Relaxed surfaces of Ba2TaHfO6 (Fm-3m)

Miller indices refer to the conventional cell with roughly a = 8.3 Å. A slab's termination, or an adsorbate's site, needn't be the most stable one. Unless it was free, the lattice is the bulk crystal's, which may come from another functional.

A (100) slab (6 Ba, 3 Hf, 18 O and 3 Ta atoms), relaxed in r2SCAN with the first 10 atoms held:
30
Lattice="5.8452 0 0 0 5.8452 0 0 0 26.1686" pbc="T T F"
O 2.923 2.923 12.033
O 0 0 12.104
Ba 2.923 0 12.069
Ba 0 2.923 12.069
Ta 0 0 14.135
O 1.436 1.436 14.135
O 4.409 1.436 14.135
Hf 2.923 2.923 14.135
O 1.436 4.409 14.135
O 4.409 4.409 14.135
O 0 0 7.956
Ba 2.923 0 7.951
Ba 0 2.923 7.951
O 2.923 2.923 8.031
Hf 0 0 9.96
O 1.489 1.489 9.995
O 4.356 1.489 9.995
Ta 2.923 2.923 9.971
O 1.489 4.356 9.995
O 4.356 4.356 9.995
O 0 0 16.204
O 2.923 2.923 16.238
Ba 2.923 0 16.267
Ba 0 2.923 16.267
Ta 2.923 2.923 18.148
Hf 0 0 18.191
O 1.495 1.495 18.238
O 4.351 1.495 18.238
O 1.495 4.351 18.238
O 4.351 4.351 18.238

A (100) slab (6 Ba, 3 Hf, 18 O and 3 Ta atoms), relaxed in r2SCAN:
30
Lattice="5.8452 0 0 0 5.8452 0 0 0 28.1995" pbc="T T F"
Ba 2.923 0 7.911
O 2.923 2.923 8.027
Ta 2.923 2.923 9.836
Hf 0 0 9.983
O 1.517 1.44 10.031
O 4.328 1.44 10.031
O 1.517 4.405 10.031
O 4.328 4.405 10.031
Ba 0 2.923 11.948
Ba 2.923 0 12.013
O 2.923 2.923 12.043
O 0 0 12.086
Ta 0 0 14.1
O 1.419 1.424 14.1
O 4.426 1.424 14.1
Hf 2.923 2.923 14.1
O 1.419 4.422 14.1
O 4.426 4.422 14.1
O 0 0 16.114
Ba 2.923 0 16.187
O 2.923 2.923 16.157
Ba 0 2.923 16.252
Hf 0 0 18.217
O 1.517 1.44 18.168
O 4.328 1.44 18.168
O 1.517 4.405 18.168
O 4.328 4.405 18.168
Ta 2.923 2.923 18.364
O 2.923 2.923 20.172
Ba 2.923 0 20.289

A (111) slab (12 Ba, 6 Hf, 36 O and 6 Ta atoms), relaxed in r2SCAN:
60
Lattice="5.8452 0 0 0 10.1241 0 0 0 30.1177" pbc="T T F"
Hf 0 3.373 8.25
Ba 2.923 1.207 8.818
Ba 0 7.027 8.847
O 0 1.613 9.061
O 1.494 4.215 9.115
O 4.351 4.215 9.115
O 2.923 6.668 9.248
O 1.393 9.302 9.276
O 4.452 9.302 9.276
Ta 2.923 5.125 10.238
Ta 0 10.073 10.273
Ba 2.923 8.403 11.341
O 1.421 0.888 11.48
O 4.424 0.888 11.48
O 2.923 3.426 11.515
O 1.476 5.866 11.466
O 4.369 5.866 11.466
O 0 8.491 11.525
Ba 0 3.382 11.571
Hf 2.923 1.697 12.635
Hf 0 6.743 12.668
O 1.434 2.542 13.91
O 4.411 2.542 13.91
O 0 5.029 13.885
Ba 2.923 5.078 13.854
O 1.484 7.59 13.898
O 4.361 7.59 13.898
Ba 0 10.108 13.865
O 2.923 10.086 13.881
Ta 0 3.375 15.059
Ta 2.923 8.437 15.059
O 0 1.72 16.233
O 1.434 4.207 16.208
O 4.411 4.207 16.208
O 2.923 6.787 16.237
O 1.484 9.284 16.219
O 4.361 9.284 16.219
Ba 2.923 1.672 16.263
Ba 0 6.765 16.252
Hf 0 0.006 17.45
Hf 2.923 5.052 17.483
Ba 0 3.367 18.547
O 2.923 3.323 18.603
O 1.421 5.862 18.638
O 4.424 5.862 18.638
O 0 8.383 18.593
O 1.476 0.884 18.652
O 4.369 0.884 18.652
Ba 2.923 8.471 18.777
Ta 0 6.8 19.844
Ta 2.923 1.625 19.88
O 1.393 7.572 20.842
O 4.452 7.572 20.842
O 2.923 0.081 20.87
O 1.494 2.534 21.002
O 4.351 2.534 21.002
O 0 5.136 21.057
Ba 2.923 5.543 21.3
Ba 0 9.847 21.271
Hf 0 3.376 21.868

A (210) slab (12 Ba, 6 Hf, 36 O and 6 Ta atoms), relaxed in r2SCAN:
60
Lattice="8.2663 0 0 -4.1332 9.242 0 0 0 26.9223" pbc="T T F"
O 0.002 1.973 8.085
Ba -2.136 6.476 8.118
Ba 6.288 0.561 8.821
O 4.33 8.223 8.881
Hf 0.028 3.624 9.015
O 6.143 3.823 8.997
O -0.214 8.288 8.99
O 2.192 3.594 9.235
Ta 4.149 3.674 9.341
Ba 1.943 0.849 9.561
O 4.174 5.57 9.739
O -0.066 5.622 9.844
O 4.336 1.966 10.168
Ta -0.004 7.431 10.642
Hf 4.074 7.437 10.649
O 1.987 7.467 10.736
O -2.05 7.314 10.832
O -0.048 2.906 10.854
O 0.012 0.071 11.603
Ba -1.978 4.713 11.764
Ba 1.971 4.731 11.759
O -0.065 9.062 11.773
Hf 4.157 1.805 12.362
O 2.044 1.89 12.371
Ta -0.003 1.833 12.531
O 6.253 1.84 12.532
O 0.026 6.396 12.623
O 4.053 6.454 12.63
O 4.126 3.75 13.35
Ba -2.03 8.299 13.464
Ba 2.03 8.336 13.458
O 0.008 3.643 13.572
O 0.08 0.939 14.293
O 4.107 0.998 14.299
O -2.12 5.554 14.39
Ta 4.136 5.56 14.391
O 2.089 5.504 14.552
Hf -0.024 5.589 14.56
O 0.065 7.574 15.149
Ba 2.162 2.663 15.163
Ba 6.112 2.68 15.158
O 4.121 7.322 15.32
O 6.184 0.079 16.091
O 4.181 4.488 16.068
O -1.987 9.168 16.186
Hf -4.074 9.198 16.273
Ta 0.004 9.204 16.28
O -0.203 5.428 16.754
O 4.199 1.771 17.079
O -0.041 1.824 17.183
Ba 2.19 6.544 17.361
Ta -0.016 3.719 17.581
O 1.941 3.8 17.687
O 6.256 3.571 17.925
Hf 4.105 3.769 17.907
O 0.214 8.347 17.932
O 3.936 8.413 18.042
Ba -2.155 6.833 18.102
Ba 6.269 0.917 18.805
O 4.131 5.42 18.837

A (110) slab (8 Ba, 4 Hf, 24 O and 4 Ta atoms), relaxed in r2SCAN:
40
Lattice="5.8452 0 0 0 8.2663 0 0 0 27.4399" pbc="T T F"
O 1.458 0 8.136
O 4.387 0 8.136
Ba 2.923 1.929 8.865
Ba 2.923 6.337 8.865
Ta 0 0 9.253
O 0 2.057 9.472
Hf 0 4.133 9.528
O 0 6.209 9.472
O 1.558 4.133 10.728
O 4.287 4.133 10.728
O 1.401 0 10.916
O 4.445 0 10.916
Hf 2.923 0 12.21
Ta 2.923 4.133 12.247
Ba 0 2.003 12.258
O 2.923 2.117 12.287
O 2.923 6.149 12.287
Ba 0 6.263 12.258
O 1.472 4.133 13.597
O 4.373 4.133 13.597
O 1.451 0 13.843
O 4.395 0 13.843
Ta 0 0 15.193
O 0 2.016 15.153
Ba 2.923 2.13 15.182
Hf 0 4.133 15.23
Ba 2.923 6.137 15.182
O 0 6.25 15.153
O 1.522 4.133 16.524
O 4.323 4.133 16.524
O 1.364 0 16.712
O 4.481 0 16.712
Hf 2.923 0 17.912
O 2.923 2.076 17.967
O 2.923 6.19 17.967
Ta 2.923 4.133 18.187
Ba 0 2.204 18.575
Ba 0 6.062 18.575
O 1.464 4.133 19.304
O 4.381 4.133 19.304
